Relaxed structures from a DFT study of these cases:
- an O vacancy with added H near the interface of amorphous HfO2 on amorphous In3GaZn2O8
- an O vacancy near the interface of amorphous HfO2 on amorphous In3GaZn2O8

They can include metastable forms and reference structures, such as a clean host or a free molecule. Learned potentials proposed many of the starting structures, and made any amorphous part.

A periodic cell (Ga10HHf40In30O159Zn20, charge +3), relaxed in r2SCAN:
260
Lattice="11 0 0 0 11 0 0 0 26.6804" pbc="T T T"
O 4.311 5.746 0.312
In 1.706 9.286 0.294
O 5.075 10.995 0.499
Ga 0.821 4.103 0.741
O 3.463 8.277 0.711
O 10.48 5.402 0.879
In 9.61 1.844 0.969
Zn 5.063 1.876 1.068
O 0.381 7.803 1.124
O 6.971 5.303 1.42
Zn 6.887 7.406 1.423
O 7.399 9.664 1.477
O 8.836 7.352 1.573
In 9.611 9.391 1.812
O 0.549 2.637 1.901
O 0.697 10.221 1.933
O 1.916 5.055 1.997
In 4.838 9.518 1.983
In 1.837 0.977 2.072
In 3.648 6.498 2.111
Zn 7.217 0.396 2.342
In 8.859 5.272 2.318
O 3.55 2.178 2.389
Ga 0.722 6.477 2.405
O 9.225 0.404 2.485
O 6.385 2.251 2.529
Zn 5.923 4.108 2.475
O 9.107 3.204 2.747
O 5.367 7.611 2.752
O 3.122 10.424 2.96
Zn 3.009 3.796 3.314
O 2.114 7.345 3.289
O 4.58 5.018 3.469
O 5.782 10.691 3.567
O 10.501 5.897 3.652
Zn 4.287 0.906 3.785
In 1.556 9.246 3.76
O 10.275 9.084 3.905
Zn 7.745 2.421 3.967
In 10.957 3.441 3.959
O 0.688 1.302 4.218
O 7.879 5.622 4.219
In 9.96 0.131 4.525
In 5.762 6.575 4.654
In 9.235 7.368 4.677
O 1.84 3.868 4.838
O 7.273 8.083 4.884
O 8.013 0.673 4.951
O 3.509 1.407 5.423
In 6.645 9.93 5.351
O 9.768 3.65 5.636
O 7.041 3.077 5.666
O 3.853 6.882 5.733
Ga 8.062 4.645 5.832
O 1.869 9.184 5.822
In 1.544 1.384 6.179
In 2.607 5.24 6.225
O 6.291 5.474 6.338
O 4.736 9.72 6.353
O 10.728 0.101 6.512
O 9.875 7.982 6.552
Ga 3.398 8.437 6.582
Ga 4.239 0.449 6.817
Zn 5.474 3.571 6.826
In 7.625 1.43 6.961
Zn 0.3 9.211 6.956
O 7.469 10.355 7.23
O 5.559 1.559 7.403
O 8.787 5.353 7.418
O 0.975 5.561 7.423
O 3.797 4.168 7.497
In 10.524 4.011 7.661
O 2.714 0.424 7.824
O 0.842 2.339 7.932
Ga 9.107 7.096 7.923
O 9.067 2.322 8.102
Zn 6.435 6.032 8.136
O 2.977 8.113 8.407
In 10.342 0.602 8.552
O 6.362 4.057 8.776
O 7.514 7.574 8.753
O 0.526 9.754 8.865
Zn 1.328 6.627 8.983
In 7.036 9.691 9.12
O 10.351 7.033 9.286
Zn 5.394 1.277 9.39
Zn 2.119 2.067 9.369
In 2.632 9.998 9.392
In 4.368 4.427 9.53
O 4.888 10.36 9.642
O 7.257 1.151 9.713
O 9.081 10.024 9.745
In 8.015 3.342 9.77
O 10.029 4.26 9.801
O 5.313 6.392 9.767
O 4.006 2.434 9.91
O 2.68 5.598 10.145
Ga 10.518 8.781 10.251
O 10.45 1.214 10.517
In 3.666 7.419 10.459
O 1.311 7.855 10.701
O 2.313 0.496 10.754
Ga 9.778 5.91 10.805
In 6.967 7.045 11.027
In 8.542 0.569 11.236
O 1.671 2.984 11.177
O 7.989 5.246 11.202
O 6.601 9.081 11.156
O 9.133 7.65 11.364
In 10.629 3.05 11.6
Ga 5.093 10.082 11.6
O 3.49 9.065 11.671
Zn 0.75 0.367 11.83
O 8.514 2.68 11.775
In 3.569 1.921 11.942
In 2.1 4.827 12.038
O 4.084 4.044 12.149
O 10.869 9.647 12.053
O 10.922 5.242 12.153
O 5.425 0.867 12.289
O 5.423 6.714 12.584
In 1.41 8.278 12.756
Zn 8.103 4.209 12.919
O 8.059 10.719 13.033
In 9.177 8.823 13.094
O 10.854 1.498 13.172
Ga 5.028 5.078 13.292
O 2.282 6.414 13.467
O 2.679 0.95 13.604
O 5.21 9.807 13.674
O 1.302 3.855 13.91
O 6.458 4.053 13.864
O 10.708 7.508 13.91
Zn 5.856 7.984 13.974
Hf 6.384 0.377 14.166
O 7.738 7.974 14.239
O 9.368 4.545 14.347
Hf 0.138 5.588 14.332
Zn 3.364 10.255 14.283
Zn 9.798 0.755 14.701
Hf 1.255 2.016 14.652
O 2.221 8.699 14.722
O 4.388 5.225 15.096
O 5.25 1.956 15.301
O 8.084 0.451 15.398
Hf 3.089 6.882 15.379
O 0.467 10.912 15.382
Zn 8.509 6.841 15.479
O 10.551 2.427 15.734
O 4.869 7.876 15.694
Hf 5.946 3.909 15.793
O 1.556 5.704 15.983
O 5.844 10.646 16.127
O 2.615 2.421 16.213
O 7.274 5.416 16.156
O 10.076 5.963 16.237
O 3.093 10.608 16.262
O 7.582 2.793 16.358
Hf 9.312 3.89 16.352
Hf 1.286 9.673 16.636
Hf 4.259 1.047 16.819
O 7.558 7.799 17.12
Hf 5.778 8.914 17.124
Hf 7.801 0.921 17.311
O 2.452 7.761 17.343
O 10.742 8.274 17.39
O 0.027 4.12 17.665
Hf 0.612 6.411 17.688
O 9.437 10.632 17.675
Hf 1.864 3.334 17.842
O 5.623 4.362 18.011
Hf 7.157 5.901 18.12
O 5.913 1.288 18.239
O 8.581 4.58 18.209
H 4.667 6.339 18.152
O 9.235 2.018 18.298
O 5.182 7.122 18.417
Hf 8.981 8.768 18.379
O 1.294 10.657 18.437
O 4.482 9.79 18.458
O 7.17 9.963 18.508
O 3.45 2.064 18.561
O 2.168 5.117 18.74
O 0.926 2.084 19.095
Hf 10.464 0.525 19.228
Hf 3.421 8.203 19.431
Hf 5.253 2.929 19.487
Hf 9.984 3.641 19.485
O 10.647 5.893 19.514
O 8.243 7.095 19.461
O 1.425 7.746 19.784
Hf 2.481 0.749 20.026
O 9.958 9.463 20.02
Hf 5.865 10.601 20.021
O 6.896 2.719 20.44
O 4.551 1.08 20.622
O 3.575 6.578 20.62
O 9.838 1.914 20.722
O 8.684 4.542 20.722
Hf 1.474 5.756 20.665
O 2.701 9.769 20.7
O 5.032 8.998 20.887
O 0.652 0.195 20.984
O 0.457 3.973 21.024
O 4.362 3.795 21.072
Hf 9.253 6.384 21.146
Hf 0.663 9.108 21.241
O 7.29 10.695 21.344
O 2.317 1.966 21.654
O 0.066 6.989 21.902
Hf 0.315 2.132 22.113
Hf 7.497 3.613 22.101
O 8.033 7.673 22.093
O 6.368 5.314 22.316
Hf 4.344 5.57 22.266
O 2.216 5.654 22.536
Hf 3.888 9.176 22.627
Hf 4.15 2.185 22.654
Hf 8.196 9.592 22.661
O 1.959 8.588 22.806
O 10.215 9.436 22.798
O 4.198 0.085 23.076
O 8.77 5.347 23.074
O 6.188 2.398 23.203
O 8.917 2.638 23.28
O 4.79 7.414 23.261
O 4.015 4.066 23.591
O 0.612 0.685 23.729
O 0.452 3.266 23.809
Hf 7.216 6.664 23.813
Hf 1.313 6.899 23.846
O 7.242 8.722 24.235
O 8.618 10.97 24.23
O 3.217 1.87 24.537
Hf 9.738 4.206 24.55
Hf 7.518 1.727 24.69
Hf 10.491 10.269 24.72
O 3.751 9.235 24.831
O 6.121 0.233 24.907
O 10.89 5.931 24.886
O 5.716 5.801 24.965
O 2.792 6.321 25.016
O 0.577 8.522 25.239
Hf 4.118 0.153 25.27
Hf 1.176 1.899 25.294
O 8.018 3.556 25.457
O 8.361 6.346 25.475
Hf 3.852 4.316 25.587
Hf 4.457 7.404 25.617
Hf 7.253 9.926 26.095
O 10.843 0.571 26.216
O 10.58 3.121 26.182
O 9.264 9.18 26.211
O 5.284 3.138 26.319
O 2.152 3.535 26.272
Zn 6.735 4.714 26.294
Hf 9.998 7.138 26.357
O 2.383 0.338 26.499
O 6.05 8.28 26.525
O 7.928 0.991 26.622

A periodic cell (Ga10HHf40In30O159Zn20, charge +3), relaxed in HSE06:
260
Lattice="11 0 0 0 11 0 0 0 26.6804" pbc="T T T"
O 4.306 5.791 0.305
In 1.706 9.284 0.292
O 5.062 0.019 0.521
O 3.477 8.314 0.703
Ga 0.824 4.1 0.755
O 10.48 5.401 0.869
In 9.637 1.834 0.984
Zn 5.074 1.898 1.1
O 0.408 7.798 1.112
O 7.011 5.33 1.423
Zn 6.9 7.43 1.423
O 7.415 9.682 1.467
O 8.858 7.381 1.556
In 9.619 9.409 1.814
O 0.585 2.614 1.902
O 0.703 10.222 1.927
In 1.873 0.964 2.015
O 1.927 5.082 1.968
In 4.828 9.544 1.994
In 3.665 6.528 2.106
In 8.889 5.289 2.328
Zn 7.216 0.395 2.368
O 3.558 2.17 2.419
Ga 0.742 6.49 2.408
O 9.232 0.411 2.493
O 6.436 2.28 2.519
Zn 5.963 4.138 2.481
O 5.37 7.644 2.747
O 9.16 3.223 2.757
O 3.105 10.425 2.963
Zn 3.024 3.829 3.279
O 2.134 7.376 3.262
O 4.602 5.051 3.442
O 10.494 5.969 3.637
O 5.764 10.704 3.581
Zn 4.239 0.89 3.833
In 1.551 9.251 3.766
O 10.275 9.103 3.905
Zn 7.781 2.433 3.971
In 10.985 3.398 3.99
O 7.897 5.636 4.22
O 0.659 1.306 4.285
In 9.95 0.126 4.543
In 5.756 6.59 4.66
In 9.228 7.39 4.674
O 1.844 3.968 4.771
O 7.266 8.098 4.868
O 8.012 0.665 4.951
In 6.628 9.93 5.358
O 3.461 1.356 5.476
O 9.79 3.674 5.638
O 7.069 3.082 5.669
O 3.841 6.886 5.742
Ga 8.08 4.653 5.829
O 1.861 9.182 5.825
In 1.518 1.251 6.24
In 2.595 5.241 6.226
O 6.307 5.484 6.318
O 4.729 9.711 6.357
O 10.693 0.05 6.54
O 9.877 7.94 6.551
Ga 3.388 8.434 6.604
Zn 5.496 3.579 6.825
Ga 4.238 0.427 6.866
In 7.619 1.428 6.958
Zn 0.293 9.177 6.98
O 7.435 10.365 7.231
O 5.558 1.564 7.391
O 8.789 5.325 7.43
O 3.816 4.197 7.475
O 0.993 5.513 7.462
In 10.529 3.977 7.668
O 2.716 0.358 7.869
O 0.834 2.293 7.936
Ga 9.123 7.059 7.931
O 9.072 2.291 8.089
Zn 6.448 6.013 8.13
O 2.972 8.102 8.43
In 10.314 0.571 8.578
O 7.526 7.557 8.738
O 6.362 4.049 8.781
O 0.511 9.734 8.892
Zn 1.348 6.613 9.01
In 7.035 9.652 9.106
O 10.364 7.012 9.292
Zn 5.405 1.303 9.392
Zn 2.102 2.036 9.391
In 4.354 4.423 9.497
In 2.626 9.953 9.456
O 4.946 10.384 9.611
O 7.266 1.22 9.739
O 9.055 10.027 9.746
In 8.018 3.332 9.766
O 10.01 4.239 9.799
O 5.31 6.37 9.752
O 3.993 2.447 9.915
O 2.695 5.589 10.187
Ga 10.501 8.766 10.264
O 10.43 1.197 10.533
In 3.695 7.376 10.516
O 1.302 7.851 10.74
O 2.299 0.489 10.766
Ga 9.771 5.892 10.807
In 6.949 7.011 11.022
O 6.58 9.03 11.129
In 8.523 0.58 11.241
O 1.646 2.976 11.183
O 7.984 5.244 11.206
O 9.129 7.641 11.337
In 10.618 3.034 11.604
O 3.512 9.095 11.573
Ga 5.114 10.092 11.56
Zn 0.73 0.351 11.847
O 8.522 2.687 11.784
In 3.552 1.911 11.942
In 2.082 4.8 12.062
O 10.835 9.632 12.068
O 4.038 4.006 12.205
O 10.905 5.219 12.156
O 5.404 0.861 12.278
O 5.344 6.689 12.543
In 1.325 8.226 12.785
Zn 8.081 4.198 12.928
O 7.997 10.679 12.989
In 9.123 8.803 13.063
O 10.837 1.493 13.19
Ga 4.996 5.06 13.306
O 2.236 6.389 13.489
O 2.657 0.952 13.595
O 5.189 9.809 13.663
O 1.268 3.839 13.925
O 6.434 4.056 13.875
O 10.646 7.483 13.911
Zn 5.818 7.976 13.93
Hf 6.363 0.365 14.158
O 7.701 7.881 14.151
Hf 0.123 5.569 14.345
Zn 3.334 10.24 14.257
O 9.33 4.567 14.369
Zn 9.808 0.781 14.742
Hf 1.241 1.997 14.664
O 2.191 8.684 14.696
O 4.372 5.216 15.105
O 5.22 1.948 15.316
O 8.082 0.428 15.351
Zn 8.478 6.809 15.448
Hf 3.082 6.873 15.402
O 0.483 10.934 15.406
O 4.851 7.89 15.653
O 10.531 2.451 15.778
Hf 5.922 3.894 15.805
O 1.544 5.671 15.999
O 2.594 2.372 16.229
O 7.227 5.411 16.182
O 10.072 5.973 16.241
O 3.1 10.58 16.24
O 5.867 10.682 16.156
O 7.568 2.768 16.348
Hf 9.256 3.929 16.373
Hf 1.296 9.672 16.646
Hf 4.269 0.995 16.826
O 7.594 7.808 17.076
Hf 5.773 8.846 17.14
Hf 7.765 0.866 17.265
O 2.431 7.757 17.296
O 10.75 8.283 17.397
O 10.974 4.123 17.678
Hf 0.611 6.416 17.679
O 9.439 10.649 17.664
Hf 1.81 3.322 17.809
O 5.618 4.288 18.025
Hf 7.04 5.969 18.125
O 8.528 4.612 18.227
O 5.93 1.29 18.28
O 9.078 1.988 18.439
O 5.291 7.293 18.417
Hf 8.982 8.77 18.362
O 1.294 10.677 18.437
O 4.46 9.857 18.452
O 7.172 9.959 18.483
O 3.446 2.096 18.57
O 2.125 5.076 18.744
O 0.884 2.09 19.079
Hf 10.444 0.529 19.245
Hf 5.181 2.9 19.443
Hf 3.58 8.101 19.386
Hf 9.98 3.674 19.481
O 10.637 5.9 19.519
O 8.239 7.116 19.455
O 1.505 7.707 19.77
Hf 2.479 0.703 20.013
H 7.727 2.237 19.982
O 9.987 9.472 19.997
Hf 5.852 10.572 19.992
O 6.96 2.587 20.46
O 4.554 1.059 20.61
O 3.626 6.49 20.617
O 8.628 4.529 20.721
Hf 1.488 5.765 20.651
O 2.719 9.752 20.699
O 9.843 1.927 20.756
O 5.034 8.972 20.88
O 0.672 0.2 20.974
O 0.43 3.994 21.028
O 4.557 3.753 21.124
Hf 9.25 6.381 21.116
Hf 0.702 9.086 21.198
O 7.311 10.669 21.295
O 2.349 1.991 21.621
O 0.07 7 21.877
Hf 0.356 2.153 22.1
O 8.078 7.673 22.11
Hf 7.517 3.693 22.2
Hf 4.354 5.59 22.308
O 6.385 5.366 22.366
O 2.223 5.657 22.527
Hf 3.878 9.194 22.608
Hf 8.223 9.604 22.638
Hf 4.172 2.171 22.661
O 1.958 8.591 22.799
O 10.236 9.454 22.777
O 4.231 0.09 23.079
O 8.767 5.324 23.074
O 6.215 2.414 23.202
O 8.904 2.676 23.315
O 4.768 7.436 23.256
O 4.014 4.058 23.601
O 0.628 0.701 23.717
O 0.441 3.267 23.814
Hf 7.243 6.698 23.837
Hf 1.32 6.906 23.83
O 7.266 8.746 24.221
O 8.634 10.981 24.208
O 3.221 1.853 24.54
Hf 9.745 4.226 24.593
Hf 7.54 1.729 24.704
Hf 10.511 10.277 24.695
O 3.745 9.253 24.821
O 6.133 0.252 24.933
O 10.905 5.946 24.882
O 5.724 5.838 24.968
O 2.809 6.331 24.994
O 0.593 8.535 25.236
Hf 4.129 0.154 25.285
Hf 1.179 1.909 25.285
O 8.004 3.573 25.46
O 8.399 6.341 25.461
Hf 3.836 4.353 25.593
Hf 4.46 7.435 25.617
Hf 7.285 9.934 26.091
O 10.859 0.577 26.195
O 10.579 3.118 26.197
O 9.288 9.193 26.2
O 2.144 3.548 26.262
Zn 6.72 4.726 26.306
O 5.252 3.191 26.367
Hf 10.019 7.154 26.367
O 2.389 0.338 26.514
O 6.071 8.299 26.503
O 7.972 0.997 26.611

A periodic cell (Ga10HHf40In30O159Zn20, net moment 1 μB), relaxed in HSE06:
260
Lattice="11 0 0 0 11 0 0 0 26.6804" pbc="T T T"
O 4.328 5.773 0.308
In 1.715 9.259 0.286
O 5.057 0.007 0.507
Ga 0.82 4.082 0.743
O 3.483 8.29 0.7
O 10.482 5.384 0.874
In 9.631 1.823 0.959
Zn 5.071 1.876 1.097
O 0.415 7.769 1.099
O 7.016 5.308 1.418
Zn 6.902 7.407 1.416
O 8.857 7.36 1.546
O 7.422 9.673 1.457
In 9.622 9.392 1.805
O 0.579 2.594 1.884
O 0.707 10.198 1.914
In 1.869 0.947 2.006
O 1.931 5.064 1.961
In 4.837 9.528 1.978
In 3.67 6.517 2.099
In 8.891 5.277 2.333
Zn 7.226 0.383 2.363
O 3.556 2.156 2.418
Ga 0.745 6.472 2.404
O 9.239 0.403 2.477
O 6.434 2.266 2.513
Zn 5.956 4.125 2.473
O 5.38 7.63 2.744
O 9.159 3.214 2.757
O 3.113 10.41 2.955
Zn 3.021 3.816 3.283
O 2.137 7.361 3.261
O 4.601 5.04 3.443
O 10.502 5.949 3.641
O 5.77 10.689 3.573
Zn 4.24 0.873 3.83
In 1.557 9.24 3.775
O 10.275 9.087 3.896
Zn 7.777 2.429 3.964
In 10.983 3.399 3.995
O 7.896 5.63 4.224
O 0.669 1.315 4.282
In 9.964 0.117 4.531
In 5.757 6.583 4.665
In 9.235 7.386 4.681
O 1.851 3.961 4.785
O 8.02 0.666 4.941
O 7.266 8.086 4.893
In 6.636 9.928 5.358
O 3.482 1.349 5.483
O 7.072 3.085 5.669
O 9.8 3.701 5.658
Ga 8.086 4.657 5.839
O 3.854 6.886 5.752
O 1.875 9.171 5.838
In 1.529 1.263 6.241
In 2.6 5.244 6.234
O 6.311 5.479 6.333
O 4.743 9.708 6.381
O 10.701 0.061 6.545
O 9.889 7.95 6.56
Ga 3.399 8.43 6.628
Zn 5.501 3.581 6.848
Ga 4.251 0.426 6.883
In 7.636 1.433 6.942
Zn 0.306 9.191 6.988
O 7.459 10.372 7.23
O 5.574 1.567 7.406
O 3.817 4.202 7.496
O 8.784 5.34 7.452
O 1.008 5.535 7.482
In 10.544 3.999 7.681
O 2.724 0.363 7.882
O 0.844 2.308 7.943
Ga 9.135 7.077 7.943
O 9.072 2.304 8.096
Zn 6.464 6.016 8.141
O 2.977 8.097 8.451
In 10.321 0.58 8.582
O 6.359 4.046 8.801
O 7.536 7.579 8.754
O 0.524 9.747 8.902
Zn 1.395 6.679 9.007
In 7.046 9.692 9.114
O 10.382 7.023 9.299
Zn 5.421 1.325 9.408
Zn 2.11 2.04 9.396
In 4.345 4.443 9.521
In 2.64 9.947 9.478
O 4.958 10.402 9.605
O 5.326 6.38 9.749
O 7.283 1.204 9.761
In 8.026 3.333 9.769
O 10.023 4.247 9.809
O 9.072 10.037 9.758
O 3.998 2.459 9.92
O 2.693 5.633 10.214
Ga 10.52 8.784 10.289
O 10.439 1.214 10.535
In 3.75 7.366 10.631
O 2.305 0.512 10.768
Ga 9.783 5.911 10.801
O 1.286 7.895 10.771
In 6.979 7.054 11.004
O 6.593 9.069 11.143
O 1.646 3.01 11.193
O 7.991 5.274 11.183
In 8.549 0.578 11.268
O 9.146 7.665 11.346
In 10.62 3.048 11.613
O 3.509 9.145 11.561
Ga 5.119 10.13 11.562
O 8.523 2.703 11.791
Zn 0.749 0.377 11.863
In 3.563 1.943 11.954
In 2.048 4.839 12.086
O 10.827 9.671 12.099
O 4.021 4.058 12.153
O 10.871 5.242 12.183
O 5.414 0.881 12.256
O 5.268 6.789 12.466
In 1.337 8.299 12.813
Zn 8.093 4.237 12.917
O 8.047 10.678 13.025
In 9.118 8.789 13.102
O 10.832 1.51 13.182
Ga 4.98 5.139 13.231
O 2.247 6.464 13.463
O 2.633 1.006 13.593
O 5.186 9.847 13.674
O 6.415 4.157 13.772
O 1.229 3.9 13.947
O 10.661 7.536 13.937
Zn 5.807 8.014 13.929
O 7.679 7.743 14.082
Hf 6.367 0.394 14.194
Zn 3.371 10.355 14.348
O 9.254 4.641 14.424
Hf 0.079 5.623 14.387
Zn 9.803 0.748 14.726
Hf 1.214 2.043 14.688
O 2.238 8.765 14.711
O 4.343 5.304 14.999
O 5.237 1.94 15.099
O 8.084 0.431 15.389
Hf 3.103 6.941 15.387
O 0.498 10.96 15.419
Zn 8.344 6.704 15.495
O 10.466 2.448 15.701
Hf 5.851 3.906 15.73
O 4.872 7.957 15.662
O 1.517 5.811 15.965
O 2.518 2.446 16.231
O 5.859 10.753 16.18
O 7.521 2.804 16.347
O 10.031 5.968 16.285
O 3.124 10.753 16.311
Hf 9.273 3.888 16.418
O 6.997 5.451 16.354
Hf 1.378 9.739 16.668
Hf 4.349 1.237 16.825
O 7.635 7.877 17.073
Hf 5.797 8.904 17.171
Hf 7.782 0.921 17.304
O 2.497 7.818 17.317
O 4.828 3.453 17.413
O 10.803 8.312 17.386
O 0.071 4.108 17.657
Hf 0.63 6.438 17.701
O 9.456 10.687 17.668
Hf 1.944 3.326 17.912
O 8.544 4.628 18.232
O 5.938 1.238 18.332
O 9.222 2.062 18.277
Hf 7.108 6.061 18.284
Hf 9.037 8.815 18.332
O 5.322 7.31 18.421
O 4.499 9.822 18.508
O 7.209 9.988 18.5
O 1.283 10.673 18.477
O 3.361 1.921 18.651
O 2.166 5.154 18.747
O 0.891 2.112 19.128
Hf 10.471 0.561 19.238
H 5.951 4.853 19.306
Hf 5.221 2.945 19.444
Hf 3.593 8.11 19.369
Hf 9.995 3.667 19.462
O 10.661 5.887 19.522
O 8.327 7.18 19.474
O 1.491 7.705 19.755
O 10.005 9.48 19.994
Hf 5.883 10.635 20.005
Hf 2.488 0.684 20.058
O 6.865 2.651 20.439
O 3.622 6.543 20.648
O 4.561 1.078 20.67
O 9.83 1.934 20.721
O 8.694 4.547 20.73
Hf 1.51 5.766 20.659
O 2.725 9.719 20.709
O 5.072 9.007 20.908
O 0.646 0.185 20.998
O 0.462 3.989 21.03
O 4.333 3.744 21.102
Hf 9.294 6.372 21.151
Hf 0.709 9.082 21.191
O 7.326 10.67 21.335
O 2.316 1.94 21.679
O 0.102 6.989 21.891
Hf 7.487 3.565 22.045
Hf 0.328 2.143 22.088
O 8.045 7.642 22.087
Hf 4.37 5.529 22.264
O 6.392 5.271 22.352
O 2.241 5.644 22.543
Hf 4.157 2.162 22.641
Hf 3.901 9.158 22.594
Hf 8.216 9.563 22.641
O 1.965 8.576 22.804
O 10.23 9.415 22.781
O 4.207 0.059 23.085
O 8.817 5.358 23.069
O 6.198 2.374 23.212
O 8.905 2.636 23.272
O 4.792 7.393 23.264
O 4.032 4.044 23.616
O 0.607 0.685 23.716
O 0.436 3.254 23.805
Hf 7.249 6.631 23.805
Hf 1.339 6.892 23.835
O 7.276 8.69 24.229
O 8.629 10.941 24.212
O 3.213 1.836 24.538
Hf 9.728 4.211 24.547
Hf 7.54 1.711 24.665
Hf 10.511 10.255 24.689
O 3.761 9.221 24.823
O 6.136 0.218 24.918
O 10.918 5.925 24.883
O 5.742 5.807 24.976
O 2.812 6.318 25.022
O 0.597 8.519 25.232
Hf 4.127 0.134 25.262
Hf 1.174 1.896 25.271
O 8.016 3.537 25.447
O 8.4 6.296 25.462
Hf 3.845 4.337 25.594
Hf 4.484 7.409 25.597
Hf 7.291 9.915 26.076
O 10.853 0.564 26.187
O 10.58 3.112 26.18
O 9.292 9.165 26.194
O 2.147 3.534 26.255
Zn 6.741 4.695 26.301
O 5.258 3.175 26.372
Hf 10.019 7.124 26.356
O 2.384 0.312 26.496
O 6.07 8.29 26.513
O 7.966 0.978 26.591
